Relaxed crystal structures

Mg3VO4 (I4/mmm), relaxed in r2SCAN+U:
{"group": "I4/mmm", "cell": {"a": 4.245, "c": 8.472}, "sites": [["V", "2a", 0, 0, 0], ["Mg", "2b", 0, 0, 0.5], ["Mg", "4d", 0, 0.5, 0.25], ["O", "4c", 0, 0.5, 0], ["O", "4e", 0, 0, 0.2556]]}

MgVO2 (R-3m), relaxed in r2SCAN+U:
{"group": "R-3m", "cell": {"a": 2.99, "c": 29.974}, "sites": [["V", "6c", 0, 0, 0.3763], ["Mg", "6c", 0, 0, 0.1262], ["O", "3a", 0, 0, 0], ["O", "3b", 0, 0, 0.5], ["O", "6c", 0, 0, 0.2466]]}
